Relaxed structures from a DFT study of cod adsorbed on Si-terminated PtSi(011) (axes b < a < c)

They can include metastable forms and reference structures, such as a clean host or a free molecule. Learned potentials proposed many of the starting structures, and made any amorphous part.

A slab (C8H12Pt48Si48), relaxed in rev-vdW-DF2 with the first 48 atoms held:
116
Lattice="13.2958 0 0 -5.9615 11.8844 0 0 0 27.5" pbc="T T F"
Si 6.135 1.099 6
Si 12.101 1.52 6
Si 1.321 4.07 6
Si 7.286 4.491 6
Si -3.494 7.041 6
Si 2.472 7.462 6
Si 4.988 10.012 6
Si -2.342 10.433 6
Pt 3.877 0.831 6.859
Pt 8.06 2.352 6.859
Pt -0.938 3.802 6.859
Pt 3.245 5.323 6.859
Pt 7.544 6.773 6.859
Pt -1.569 8.294 6.859
Pt 2.729 9.744 6.859
Pt 6.912 11.265 6.859
Pt 10.164 0.376 7.21
Pt 1.167 1.826 7.21
Pt 5.35 3.347 7.21
Pt 9.648 4.797 7.21
Pt 0.535 6.318 7.21
Pt 4.834 7.768 7.21
Pt -4.279 9.289 7.21
Pt 0.019 10.739 7.21
Si 7.906 0.108 8.069
Si 10.422 2.658 8.069
Si 3.091 3.079 8.069
Si 5.607 5.629 8.069
Si -1.723 6.051 8.069
Si 0.793 8.601 8.069
Si 6.758 9.022 8.069
Si -4.021 11.572 8.069
Si 4.608 0.151 9.099
Si 7.124 2.701 9.099
Si -0.206 3.122 9.099
Si 2.31 5.672 9.099
Si 8.275 6.093 9.099
Si -2.505 8.643 9.099
Si 3.461 9.065 9.099
Si 5.977 11.615 9.099
Pt 0.567 0.984 9.958
Pt 4.866 2.433 9.958
Pt 9.049 3.955 9.958
Pt 0.051 5.405 9.958
Pt 4.234 6.926 9.958
Pt 8.533 8.376 9.958
Pt -0.58 9.897 9.958
Pt 3.719 11.347 9.958
Pt 5.793 9.426 10.23
Pt 6.953 0.475 10.267
Pt 11.175 1.964 10.264
Pt 2.144 3.448 10.277
Pt 6.348 4.915 10.251
Pt -2.667 6.411 10.26
Pt 1.544 7.903 10.26
Pt -3.273 10.87 10.295
Si 6.524 7.253 10.968
Si 2.843 1.299 11.133
Si 8.948 1.629 11.127
Si -1.955 4.264 11.113
Si -0.687 7.581 11.13
Si 1.686 10.211 11.115
Si 7.798 10.552 11.146
Si 4.125 4.601 11.164
Si -0.411 1.214 12.299
Si 5.506 1.64 12.307
Si 8.056 4.117 12.264
Si 0.753 4.617 12.306
Si 3.202 7.152 12.307
Si 9.202 7.575 12.287
Si -1.638 10.129 12.31
Si 4.377 10.572 12.271
Pt 5.207 8.361 12.862
Pt 10.032 5.372 13.014
Pt 7.256 6.295 12.96
Pt 0.372 11.333 13.033
Pt 10.551 0.969 13.052
Pt 1.562 2.449 13.068
Pt 5.699 3.93 13.114
Pt 0.899 6.919 13.071
Pt 3.539 0.395 13.22
Pt 7.83 1.875 13.212
Pt -1.222 3.382 13.193
Pt -1.802 7.836 13.215
Pt 2.417 9.342 13.19
Pt -3.971 9.809 13.189
Pt 6.699 10.808 13.235
Pt 3.076 4.922 13.306
Si 5.127 6.229 14.141
Si 7.278 8.535 14.133
Si 1.272 0.172 14.19
Si 3.817 2.702 14.183
Si 9.789 3.124 14.166
Si -1.021 5.667 14.16
Si 0.134 9.095 14.163
Si 2.662 11.618 14.168
C 5.61 6.894 15.911
H 7.787 6.93 15.878
C 6.972 7.675 15.85
H 7.257 4.647 16.092
H 4.813 7.618 16.163
H 4.787 5.015 16.628
C 5.574 5.726 16.939
H 8.164 9.147 16.878
C 7.194 8.638 17.023
H 6.42 9.425 17.024
C 6.876 4.933 17.095
H 6.631 3.963 17.567
C 8.009 5.539 17.88
H 5.249 6.095 17.922
H 8.852 4.848 18.004
C 8.151 6.75 18.443
C 7.209 7.927 18.399
H 6.184 7.633 18.662
H 9.1 6.932 18.958
H 7.516 8.663 19.158

A slab (C8H12Pt48Si48), relaxed in rev-vdW-DF2 with the first 48 atoms held:
116
Lattice="13.2958 0 0 -5.9615 11.8844 0 0 0 27.5" pbc="T T F"
Si 6.135 1.099 6
Si 12.101 1.52 6
Si 1.321 4.07 6
Si 7.286 4.491 6
Si -3.494 7.041 6
Si 2.472 7.462 6
Si 4.988 10.012 6
Si -2.342 10.433 6
Pt 3.877 0.831 6.859
Pt 8.06 2.352 6.859
Pt -0.938 3.802 6.859
Pt 3.245 5.323 6.859
Pt 7.544 6.773 6.859
Pt -1.569 8.294 6.859
Pt 2.729 9.744 6.859
Pt 6.912 11.265 6.859
Pt 10.164 0.376 7.21
Pt 1.167 1.826 7.21
Pt 5.35 3.347 7.21
Pt 9.648 4.797 7.21
Pt 0.535 6.318 7.21
Pt 4.834 7.768 7.21
Pt -4.279 9.289 7.21
Pt 0.019 10.739 7.21
Si 7.906 0.108 8.069
Si 10.422 2.658 8.069
Si 3.091 3.079 8.069
Si 5.607 5.629 8.069
Si -1.723 6.051 8.069
Si 0.793 8.601 8.069
Si 6.758 9.022 8.069
Si -4.021 11.572 8.069
Si 4.608 0.151 9.099
Si 7.124 2.701 9.099
Si -0.206 3.122 9.099
Si 2.31 5.672 9.099
Si 8.275 6.093 9.099
Si -2.505 8.643 9.099
Si 3.461 9.065 9.099
Si 5.977 11.615 9.099
Pt 0.567 0.984 9.958
Pt 4.866 2.433 9.958
Pt 9.049 3.955 9.958
Pt 0.051 5.405 9.958
Pt 4.234 6.926 9.958
Pt 8.533 8.376 9.958
Pt -0.58 9.897 9.958
Pt 3.719 11.347 9.958
Pt 11.213 1.977 10.223
Pt 6.939 0.456 10.262
Pt 2.135 3.44 10.265
Pt 6.354 4.944 10.26
Pt -2.687 6.406 10.295
Pt 1.547 7.919 10.277
Pt 5.799 9.379 10.261
Pt -3.266 10.883 10.265
Si 8.942 1.662 10.981
Si 2.836 1.298 11.125
Si -1.976 4.275 11.138
Si 4.116 4.619 11.113
Si 6.513 7.24 11.128
Si -0.687 7.579 11.132
Si 7.8 10.541 11.116
Si 1.69 10.208 11.164
Si -0.413 1.216 12.27
Si 5.467 1.615 12.265
Si 8.035 4.187 12.291
Si 0.699 4.629 12.297
Si 3.22 7.195 12.303
Si 9.22 7.528 12.312
Si -1.569 10.112 12.307
Si 4.39 10.516 12.306
Pt 10.535 0.965 12.841
Pt 7.77 1.88 12.994
Pt 1.529 2.433 13.05
Pt 5.693 3.944 13.015
Pt -3.897 9.865 13.033
Pt 0.919 6.945 13.065
Pt 5.213 8.355 13.072
Pt 0.39 11.308 13.12
Pt 3.56 0.409 13.209
Pt -1.25 3.395 13.212
Pt 3 4.876 13.192
Pt 9.978 5.298 13.195
Pt 7.243 6.355 13.213
Pt -1.802 7.794 13.219
Pt 6.7 10.796 13.194
Pt 2.452 9.405 13.299
Si 9.75 2.878 14.139
Si 2.716 11.826 14.144
Si 1.289 0.154 14.169
Si 3.793 2.717 14.161
Si -0.988 5.659 14.182
Si 4.951 6.084 14.157
Si 7.504 8.648 14.164
Si 0.136 9.073 14.178
C 9.073 0.625 15.922
C 9.457 2.151 15.932
H 9.962 0.064 16.262
H 8.602 2.72 16.343
H 6.957 0.733 16.426
H 11.552 1.822 16.391
H 11.044 3.505 16.529
C 10.73 2.468 16.749
C 7.878 0.273 16.828
H 1.759 11.064 16.785
C 8.047 0.699 18.305
C 10.599 2.35 18.285
H 7.972 1.796 18.37
H 9.732 2.957 18.602
H 11.487 2.829 18.727
C 10.484 0.948 18.822
C 9.352 0.233 18.87
H 7.201 0.289 18.879
H 11.407 0.492 19.191
H 3.426 11.098 19.268

A slab (C8H12Pt48Si48), relaxed in rev-vdW-DF2 with the first 48 atoms held:
116
Lattice="13.2958 0 0 -5.9615 11.8844 0 0 0 27.5" pbc="T T F"
Si 6.135 1.099 6
Si 12.101 1.52 6
Si 1.321 4.07 6
Si 7.286 4.491 6
Si -3.494 7.041 6
Si 2.472 7.462 6
Si 4.988 10.012 6
Si -2.342 10.433 6
Pt 3.877 0.831 6.859
Pt 8.06 2.352 6.859
Pt -0.938 3.802 6.859
Pt 3.245 5.323 6.859
Pt 7.544 6.773 6.859
Pt -1.569 8.294 6.859
Pt 2.729 9.744 6.859
Pt 6.912 11.265 6.859
Pt 10.164 0.376 7.21
Pt 1.167 1.826 7.21
Pt 5.35 3.347 7.21
Pt 9.648 4.797 7.21
Pt 0.535 6.318 7.21
Pt 4.834 7.768 7.21
Pt -4.279 9.289 7.21
Pt 0.019 10.739 7.21
Si 7.906 0.108 8.069
Si 10.422 2.658 8.069
Si 3.091 3.079 8.069
Si 5.607 5.629 8.069
Si -1.723 6.051 8.069
Si 0.793 8.601 8.069
Si 6.758 9.022 8.069
Si -4.021 11.572 8.069
Si 4.608 0.151 9.099
Si 7.124 2.701 9.099
Si -0.206 3.122 9.099
Si 2.31 5.672 9.099
Si 8.275 6.093 9.099
Si -2.505 8.643 9.099
Si 3.461 9.065 9.099
Si 5.977 11.615 9.099
Pt 0.567 0.984 9.958
Pt 4.866 2.433 9.958
Pt 9.049 3.955 9.958
Pt 0.051 5.405 9.958
Pt 4.234 6.926 9.958
Pt 8.533 8.376 9.958
Pt -0.58 9.897 9.958
Pt 3.719 11.347 9.958
Pt 2.126 3.484 10.229
Pt 6.961 0.469 10.26
Pt 11.172 1.961 10.26
Pt 6.356 4.928 10.295
Pt -2.676 6.417 10.267
Pt 1.546 7.907 10.264
Pt 5.811 9.39 10.277
Pt -3.28 10.858 10.252
Si 2.858 1.311 10.969
Si 8.941 1.639 11.13
Si -1.981 4.269 11.115
Si 4.131 4.609 11.145
Si 6.51 7.241 11.133
Si -0.682 7.571 11.127
Si 1.712 10.206 11.113
Si 7.793 10.543 11.164
Si -0.467 1.209 12.307
Si 5.534 1.633 12.288
Si 7.99 4.187 12.31
Si 0.708 4.63 12.271
Si 3.255 7.157 12.298
Si 9.173 7.583 12.307
Si -1.573 10.061 12.265
Si 4.419 10.559 12.305
Pt 1.538 2.419 12.859
Pt 3.588 0.354 12.964
Pt 10 5.392 13.033
Pt 0.403 11.314 13.015
Pt 10.527 0.977 13.071
Pt 0.921 6.912 13.052
Pt 5.228 8.391 13.068
Pt -3.93 9.873 13.116
Pt 7.825 1.894 13.214
Pt -1.251 3.4 13.191
Pt 5.657 3.868 13.189
Pt 3.03 4.866 13.233
Pt 7.205 6.338 13.221
Pt -1.799 7.818 13.212
Pt 2.444 9.325 13.193
Pt 6.742 10.864 13.305
Si 1.46 0.288 14.142
Si 3.607 2.594 14.132
Si 9.761 3.154 14.163
Si -1.007 5.676 14.168
Si 4.937 6.115 14.189
Si 7.484 8.644 14.183
Si 0.159 9.067 14.166
Si 2.646 11.609 14.16
C 1.932 0.959 15.911
H 4.111 1.028 15.917
C 3.284 1.758 15.857
H 1.126 1.674 16.159
H -2.311 10.651 16.155
H -4.809 10.938 16.613
H 4.431 3.266 16.888
C -4.056 11.677 16.942
C 3.461 2.75 17.014
H 2.68 3.529 16.971
C -2.734 10.928 17.143
H -2.963 9.954 17.613
H 1.541 0.154 17.915
C -1.65 11.575 17.963
H -0.796 10.909 18.135
C 3.436 2.069 18.403
C 4.401 0.915 18.509
H 2.407 1.758 18.629
H 5.323 1.129 19.059
H 3.694 2.826 19.159

A slab (C8H12Pt48Si48), relaxed in rev-vdW-DF2 with the first 48 atoms held:
116
Lattice="13.2958 0 0 -5.9615 11.8844 0 0 0 27.5" pbc="T T F"
Si 6.135 1.099 6
Si 12.101 1.52 6
Si 1.321 4.07 6
Si 7.286 4.491 6
Si -3.494 7.041 6
Si 2.472 7.462 6
Si 4.988 10.012 6
Si -2.342 10.433 6
Pt 3.877 0.831 6.859
Pt 8.06 2.352 6.859
Pt -0.938 3.802 6.859
Pt 3.245 5.323 6.859
Pt 7.544 6.773 6.859
Pt -1.569 8.294 6.859
Pt 2.729 9.744 6.859
Pt 6.912 11.265 6.859
Pt 10.164 0.376 7.21
Pt 1.167 1.826 7.21
Pt 5.35 3.347 7.21
Pt 9.648 4.797 7.21
Pt 0.535 6.318 7.21
Pt 4.834 7.768 7.21
Pt -4.279 9.289 7.21
Pt 0.019 10.739 7.21
Si 7.906 0.108 8.069
Si 10.422 2.658 8.069
Si 3.091 3.079 8.069
Si 5.607 5.629 8.069
Si -1.723 6.051 8.069
Si 0.793 8.601 8.069
Si 6.758 9.022 8.069
Si -4.021 11.572 8.069
Si 4.608 0.151 9.099
Si 7.124 2.701 9.099
Si -0.206 3.122 9.099
Si 2.31 5.672 9.099
Si 8.275 6.093 9.099
Si -2.505 8.643 9.099
Si 3.461 9.065 9.099
Si 5.977 11.615 9.099
Pt 0.567 0.984 9.958
Pt 4.866 2.433 9.958
Pt 9.049 3.955 9.958
Pt 0.051 5.405 9.958
Pt 4.234 6.926 9.958
Pt 8.533 8.376 9.958
Pt -0.58 9.897 9.958
Pt 3.719 11.347 9.958
Pt 6.364 4.966 10.244
Pt 1.556 7.908 10.244
Pt 5.817 9.372 10.231
Pt 6.948 0.462 10.259
Pt 11.178 1.966 10.267
Pt 2.133 3.449 10.278
Pt -2.675 6.409 10.266
Pt -3.277 10.876 10.261
Si 2.842 1.29 11.11
Si 8.947 1.635 11.111
Si -1.961 4.268 11.125
Si 4.064 4.704 11.113
Si -0.683 7.584 11.105
Si 1.699 10.2 11.109
Si 7.784 10.544 11.123
Si 6.494 7.235 11.205
Si -0.423 1.218 12.292
Si 5.536 1.548 12.268
Si 8.043 4.185 12.253
Si 0.755 4.568 12.303
Si 9.139 7.53 12.306
Si -1.601 10.098 12.285
Si 4.37 10.586 12.283
Si 3.311 7.116 12.409
Pt 5.678 3.872 12.783
Pt 10.011 5.366 13.04
Pt 0.9 6.907 12.96
Pt 5.207 8.459 12.963
Pt -3.939 9.841 13.037
Pt 0.388 11.295 13.049
Pt 10.543 0.982 13.065
Pt 1.568 2.371 13.086
Pt 3.569 0.385 13.196
Pt 7.838 1.871 13.183
Pt -1.218 3.383 13.201
Pt -1.821 7.81 13.18
Pt 2.415 9.322 13.188
Pt 6.703 10.855 13.22
Pt 2.993 4.873 13.317
Pt 7.182 6.332 13.336
Si 3.879 2.726 14.082
Si -0.998 5.678 14.134
Si 7.379 8.627 14.087
Si 1.308 0.157 14.171
Si 9.771 3.132 14.161
Si 0.138 9.033 14.152
Si 2.665 11.603 14.159
Si 5.526 5.221 14.778
H 2.127 6.291 15.335
C 2.888 5.513 15.484
H 4.188 7.226 15.573
C 4.22 6.158 15.84
C 4.368 2.849 15.936
H 1.332 4.143 15.92
H 6.503 3.243 15.995
C 5.578 3.829 16.107
H 4.693 1.844 16.256
C 2.286 4.445 16.38
H 2.429 2.31 16.691
C 3.103 3.181 16.754
H 1.999 4.948 17.325
C 4.721 5.937 17.288
C 5.604 4.649 17.411
H 6.649 4.948 17.59
H 5.313 6.816 17.585
H 3.398 3.238 17.815
H 3.866 5.893 17.981
H 5.305 4.049 18.285
